Relaxed structures: P41212 Ti5Si4(100) on P6/mmm YSi2(10-10)

2 cells of Ti5Si4(100) on 10 of YSi2(10-10), with [001] along [1-21-9]; the film is strained by +3.8% and −4.0% in the plane and +0.5% along its normal. The learned potential PET-MAD placed the film on the substrate, for up to three pairs of terminations. DFT then relaxed up to 6 Å on each side of the interface, with the rest of the substrate held and the rest of the film rigid, and the same atoms of each slab alone.

The interface (144 Si, 80 Ti and 40 Y atoms), relaxed in r2SCAN+rVV10:
264
Lattice="-11.926 4.0667 0 -3.9753 -12.2001 0 0 0 40.96" pbc="T T F"
Si -13.914 -8.136 6.713
Si -9.938 -8.136 6.713
Si -5.963 -8.136 6.713
Si -13.914 -4.069 6.713
Si -9.938 -4.069 6.713
Si -5.963 -4.069 6.713
Si -1.988 -4.069 6.713
Si -9.938 -0.002 6.713
Si -5.963 -0.002 6.713
Si -1.988 -0.002 6.713
Y -7.95 -10.166 7.798
Y -3.975 -10.166 7.798
Y -11.925 -6.099 7.798
Y -7.95 -6.099 7.798
Y -3.975 -6.099 7.798
Y -11.925 -2.033 7.798
Y -7.95 -2.033 7.798
Y -3.975 -2.033 7.798
Y -11.925 2.034 7.798
Y -7.95 2.034 7.798
Si -13.912 -8.135 8.991
Si -9.937 -8.135 8.991
Si -5.961 -8.135 8.991
Si -13.912 -4.069 8.991
Si -9.937 -4.069 8.991
Si -5.961 -4.069 8.991
Si -1.986 -4.069 8.991
Si -9.937 -0.002 8.991
Si -5.961 -0.002 8.991
Si -1.986 -0.002 8.991
Si -5.962 -10.17 10.192
Si -13.913 -6.104 10.192
Si -9.937 -6.104 10.192
Si -5.962 -6.104 10.192
Si -13.913 -2.037 10.192
Si -9.937 -2.037 10.192
Si -5.962 -2.037 10.192
Si -1.987 -2.037 10.192
Si -9.937 2.03 10.192
Si -5.962 2.03 10.192
Y -11.927 -8.135 11.393
Y -7.952 -8.135 11.393
Y -3.976 -8.135 11.393
Y -11.927 -4.068 11.393
Y -7.952 -4.068 11.393
Y -3.976 -4.068 11.393
Y -11.927 -0.001 11.393
Y -7.952 -0.001 11.393
Y -3.976 -0.001 11.393
Y -0.001 -0.001 11.393
Si -5.963 -10.167 12.508
Si -13.914 -6.1 12.508
Si -9.938 -6.1 12.508
Si -5.963 -6.1 12.508
Si -1.988 -6.1 12.508
Si -9.938 -2.033 12.508
Si -5.963 -2.033 12.508
Si -1.988 -2.033 12.508
Si -9.938 2.033 12.508
Si -5.963 2.033 12.508
Si -13.914 -8.133 13.682
Si -9.938 -8.133 13.682
Si -5.963 -8.133 13.682
Si -13.914 -4.067 13.682
Si -9.938 -4.067 13.682
Si -5.963 -4.067 13.682
Si -1.988 -4.067 13.682
Si -9.938 0 13.682
Si -5.963 0 13.682
Si -1.988 0 13.682
Y -4.015 -10.166 14.712
Y -11.869 -6.109 14.713
Y -7.934 -10.159 14.77
Y -7.931 -6.074 14.772
Y -4.024 -6.011 14.761
Y -11.947 -2.023 14.783
Y -7.909 -2.019 14.816
Y -4.065 -1.949 14.822
Y -11.92 2.01 14.774
Y -7.924 1.95 14.813
Si -13.857 -8.278 15.919
Si -14.153 -3.973 15.944
Si -9.737 -8.229 16.014
Si -9.832 -3.937 16.048
Si -2.187 -3.784 16.028
Si -9.948 -0.187 16.038
Si -2.176 0.063 16.007
Si -6.012 -4.119 16.146
Si -6.075 -7.907 16.212
Si -5.824 0.265 16.462
Si -13.915 -6.14 16.746
Si -2.135 -5.94 16.978
Si -9.699 -6.117 17.149
Si -6.089 -10.062 17.196
Si -9.941 1.961 17.161
Si -6.047 -1.989 17.367
Si -2.328 -1.862 17.469
Si -10.099 -2.037 17.732
Y -11.973 -4.333 17.882
Y -0.071 0.017 17.939
Y -11.807 -8.137 18.008
Y -12.071 0.208 18.005
Si -6.405 -6.15 18.365
Y -8.161 0.081 18.405
Si -5.78 1.931 18.353
Y -4.064 -4.18 18.494
Y -7.996 -3.807 18.924
Si -14.125 -5.799 18.965
Y -4.523 -8.161 19.191
Si -2.201 -6.312 19.283
Si -10.004 -6.056 19.425
Si -9.913 2.832 19.389
Si -6.056 -10.757 19.511
Y -4.46 -0.372 19.538
Si -11.722 -2.267 19.582
Si -2.073 -2.225 20.007
Y -8.029 -8.271 20.104
Si -12.457 -6.56 20.377
Si -10.456 -0.405 20.411
Si -6.694 1.496 20.591
Ti -15.275 -7.011 20.715
Si -5.938 -5.954 20.741
Ti -13.114 -0.586 20.841
Ti -13.259 -4.067 20.891
Ti -11.458 1.936 21.037
Si -6.117 -1.961 21.383
Ti -12.48 -8.893 21.464
Si -5.66 -9.83 21.602
Si -3.527 -3.793 21.581
Ti -3.438 -6.262 21.672
Ti -10.512 -2.678 21.655
Ti -1.58 -0.204 21.663
Ti -10.45 -6.217 21.939
Ti -8.406 -0.139 21.921
Si -3.531 -8.86 21.981
Si -8.037 -3.151 21.985
Si -9.934 -8.992 22.13
Si -1.568 -2.705 22.359
Si -7.71 -5.947 22.478
Si -5.722 0.203 22.503
Si -14.891 -8.328 22.704
Si -12.901 -2.188 22.714
Ti -5.722 -7.642 22.77
Ti -13.388 -6.307 22.817
Ti -3.874 -1.584 22.763
Ti -11.374 -0.194 22.942
Ti -5.677 -4.281 22.972
Ti -7.673 -10.466 23.103
Si -11.753 -4.285 23.078
Si -9.714 1.814 23.075
Si -11.474 -7.931 23.66
Si -9.429 -1.795 23.706
Ti -8.854 -7.662 23.944
Ti -14.249 -3.848 23.944
Ti -6.891 -1.596 23.923
Ti -4.404 -10.542 23.972
Ti -2.413 -4.47 24.034
Ti -9.005 -4.334 24.106
Ti -7.013 1.768 24.137
Ti -12.099 2.273 24.101
Si -4.288 -6.23 24.24
Si -2.287 -0.171 24.232
Si -6.579 -8.784 24.853
Si -4.614 -2.674 24.884
Ti -11.599 -5.815 24.971
Ti -11.671 -2.346 25.036
Ti -9.619 0.318 25.005
Ti -13.686 -8.435 25.067
Ti -6.756 -6.214 25.085
Ti -4.774 -0.106 25.099
Si -6.742 -3.677 25.335
Si -8.731 -9.751 25.361
Si -14.223 -5.83 25.363
Si -12.236 0.256 25.411
Si -2.544 -6.45 25.948
Si -9.229 -6.261 25.984
Si -0.589 -0.317 25.987
Si -7.236 -0.167 25.978
Ti -10.738 -8.278 26.183
Ti -8.742 -2.185 26.193
Ti -6.566 -10.854 26.27
Ti -4.505 -8.178 26.307
Ti -4.569 -4.758 26.277
Ti -2.515 -2.073 26.331
Si -10.366 -4.161 26.382
Si -8.378 1.939 26.382
Si -12.711 -6.732 27.026
Si -10.723 -0.633 27.026
Ti -7.811 -8.112 27.302
Ti -7.897 -4.631 27.312
Ti -5.823 -2.012 27.302
Ti -5.91 1.469 27.312
Ti -15.279 -6.885 27.37
Ti -13.131 -4.172 27.352
Ti -13.291 -0.785 27.37
Ti -11.144 1.928 27.352
Si -5.941 -6.317 27.638
Si -3.953 -0.217 27.638
Si -5.588 -9.824 28.287
Ti -12.52 -8.806 28.344
Si -3.6 -3.724 28.287
Ti -10.532 -2.705 28.344
Ti -10.479 -6.145 28.369
Ti -8.492 -0.045 28.369
Ti -3.467 -6.305 28.479
Ti -1.479 -0.205 28.479
Si -3.425 -8.825 28.691
Si -9.915 -8.732 28.707
Si -1.438 -2.725 28.691
Si -7.928 -2.632 28.707
Si -14.911 -8.38 29.314
Si -7.703 -6.133 29.276
Si -12.923 -2.28 29.314
Si -5.715 -0.033 29.276
Ti -13.412 -6.332 29.538
Ti -11.424 -0.232 29.538
Ti -7.707 -10.489 29.603
Ti -5.628 -7.758 29.649
Ti -5.719 -4.389 29.603
Ti -3.64 -1.658 29.649
Si -11.765 -4.36 29.774
Si -9.777 1.74 29.774
Si -11.421 -7.817 30.406
Si -9.433 -1.717 30.406
Ti -4.413 -10.489 30.533
Ti -2.425 -4.389 30.533
Ti -8.846 -7.713 30.714
Ti -8.984 -4.322 30.661
Ti -6.858 -1.612 30.714
Ti -6.996 1.778 30.661
Ti -14.238 -3.881 30.785
Ti -12.25 2.219 30.785
Si -4.24 -6.163 30.966
Si -2.252 -0.063 30.966
Si -6.581 -8.902 31.577
Ti -13.613 -8.528 31.57
Si -4.593 -2.801 31.577
Ti -11.625 -2.428 31.57
Ti -6.748 -6.271 31.766
Ti -11.729 -5.758 31.809
Ti -4.761 -0.171 31.766
Ti -9.742 0.342 31.809
Si -8.766 -9.854 31.964
Si -6.779 -3.754 31.964
Si -14.32 -6.056 32.113
Si -12.332 0.044 32.113
Si -2.427 -6.107 32.594
Si -0.44 -0.007 32.594
Si -9.27 -6.201 32.71
Si -7.283 -0.101 32.71
Ti -4.504 -7.979 32.758
Ti -2.516 -1.879 32.758
Ti -10.665 -8.329 32.862
Ti -8.677 -2.228 32.862
Ti -6.643 -10.934 33.098
Ti -4.655 -4.833 33.098
Si -10.279 -4.103 33.15
Si -8.291 1.997 33.15
Ti -7.867 -8.132 33.667
Ti -5.88 -2.032 33.667
Ti -7.7 -4.684 34.006
Ti -5.713 1.416 34.006
Si -6.002 -6.57 34.317
Si -4.014 -0.469 34.317

The strained slab of P41212 Ti5Si4(100) alone (64 Si and 80 Ti atoms), relaxed in r2SCAN+rVV10:
144
Lattice="-11.926 4.0667 0 -3.9753 -12.2001 0 0 0 28" pbc="T T F"
Si -12.636 -6.409 6.953
Si -10.648 -0.309 6.953
Ti -15.11 -6.909 7.33
Ti -13.122 -0.809 7.33
Ti -13.222 -4.051 7.66
Ti -11.235 2.049 7.66
Si -5.606 -9.924 8.197
Ti -12.614 -8.602 8.173
Si -3.618 -3.824 8.197
Ti -10.627 -2.502 8.173
Ti -3.451 -6.277 8.441
Ti -1.463 -0.177 8.441
Si -3.565 -8.829 8.613
Ti -10.633 -6.242 8.607
Si -1.577 -2.729 8.613
Ti -8.645 -0.142 8.607
Si -10.114 -8.963 8.713
Si -8.126 -2.863 8.712
Si -7.651 -5.882 9.238
Si -5.663 0.218 9.238
Si -14.944 -8.245 9.357
Si -12.956 -2.145 9.357
Ti -5.792 -7.685 9.471
Ti -3.804 -1.585 9.471
Ti -13.423 -6.244 9.552
Ti -11.435 -0.144 9.552
Si -11.723 -4.21 9.743
Si -9.735 1.89 9.743
Ti -7.654 -10.394 9.752
Ti -5.666 -4.294 9.752
Si -11.508 -7.886 10.375
Si -9.521 -1.786 10.375
Ti -8.917 -7.628 10.566
Ti -14.257 -3.818 10.621
Ti -6.929 -1.528 10.566
Ti -12.269 2.282 10.621
Ti -4.407 -10.504 10.652
Ti -2.42 -4.404 10.652
Ti -9.055 -4.297 10.772
Ti -7.067 1.803 10.772
Si -4.309 -6.223 10.909
Si -2.321 -0.123 10.909
Si -6.623 -8.749 11.545
Si -4.635 -2.649 11.545
Ti -11.636 -5.756 11.646
Ti -9.648 0.344 11.646
Ti -13.728 -8.385 11.734
Ti -11.741 -2.285 11.734
Ti -6.783 -6.176 11.794
Ti -4.795 -0.076 11.794
Si -8.773 -9.721 12.013
Si -6.785 -3.621 12.013
Si -14.251 -5.785 12.052
Si -12.264 0.315 12.052
Si -2.571 -6.406 12.619
Si -9.264 -6.224 12.644
Si -0.583 -0.306 12.619
Si -7.276 -0.124 12.644
Ti -6.587 -10.827 12.937
Ti -10.774 -8.239 12.866
Ti -4.6 -4.727 12.937
Ti -8.786 -2.139 12.866
Ti -4.538 -8.133 12.979
Si -10.401 -4.121 13.047
Ti -2.551 -2.033 12.979
Si -8.414 1.979 13.047
Si -12.746 -6.692 13.691
Si -10.759 -0.592 13.691
Ti -7.846 -8.072 13.968
Ti -15.315 -6.845 14.036
Ti -7.933 -4.591 13.977
Ti -13.167 -4.131 14.017
Ti -5.859 -1.972 13.968
Ti -13.327 -0.745 14.036
Ti -5.945 1.509 13.977
Ti -11.179 1.969 14.017
Si -5.976 -6.277 14.304
Si -3.989 -0.176 14.304
Si -5.623 -9.784 14.952
Ti -12.555 -8.765 15.009
Ti -10.515 -6.105 15.034
Si -3.635 -3.684 14.952
Ti -10.567 -2.665 15.009
Ti -8.527 -0.005 15.034
Ti -3.502 -6.265 15.144
Ti -1.515 -0.165 15.144
Si -3.461 -8.785 15.357
Si -9.951 -8.692 15.372
Si -1.473 -2.685 15.357
Si -7.963 -2.592 15.372
Si -7.738 -6.092 15.942
Si -5.75 0.008 15.942
Si -14.947 -8.34 15.979
Si -12.959 -2.24 15.979
Ti -13.448 -6.292 16.203
Ti -11.46 -0.192 16.203
Ti -7.742 -10.449 16.269
Ti -5.664 -7.718 16.314
Ti -5.755 -4.349 16.269
Ti -3.676 -1.617 16.314
Si -11.8 -4.32 16.439
Si -9.812 1.78 16.439
Si -11.456 -7.776 17.072
Si -9.469 -1.676 17.072
Ti -4.448 -10.449 17.198
Ti -2.46 -4.349 17.198
Ti -9.02 -4.282 17.327
Ti -7.032 1.818 17.327
Ti -8.881 -7.672 17.38
Ti -6.894 -1.572 17.38
Ti -14.273 -3.84 17.451
Ti -12.286 2.259 17.451
Si -4.275 -6.123 17.631
Si -2.288 -0.023 17.631
Si -6.616 -8.861 18.242
Ti -13.649 -8.488 18.235
Si -4.628 -2.761 18.242
Ti -11.661 -2.388 18.235
Ti -6.784 -6.23 18.431
Ti -4.796 -0.13 18.431
Ti -11.765 -5.718 18.474
Ti -9.777 0.382 18.474
Si -8.802 -9.813 18.629
Si -6.814 -3.713 18.629
Si -14.355 -6.016 18.778
Si -12.368 0.084 18.778
Si -2.463 -6.067 19.26
Si -0.475 0.033 19.26
Ti -4.539 -7.939 19.423
Si -9.306 -6.161 19.375
Ti -2.552 -1.839 19.423
Si -7.318 -0.061 19.375
Ti -10.7 -8.288 19.528
Ti -8.713 -2.188 19.528
Ti -6.678 -10.893 19.763
Ti -4.691 -4.793 19.763
Si -10.314 -4.063 19.815
Si -8.327 2.038 19.815
Ti -7.903 -8.092 20.333
Ti -5.915 -1.992 20.333
Ti -7.736 -4.644 20.672
Ti -5.748 1.456 20.672
Si -6.037 -6.529 20.983
Si -4.05 -0.429 20.983
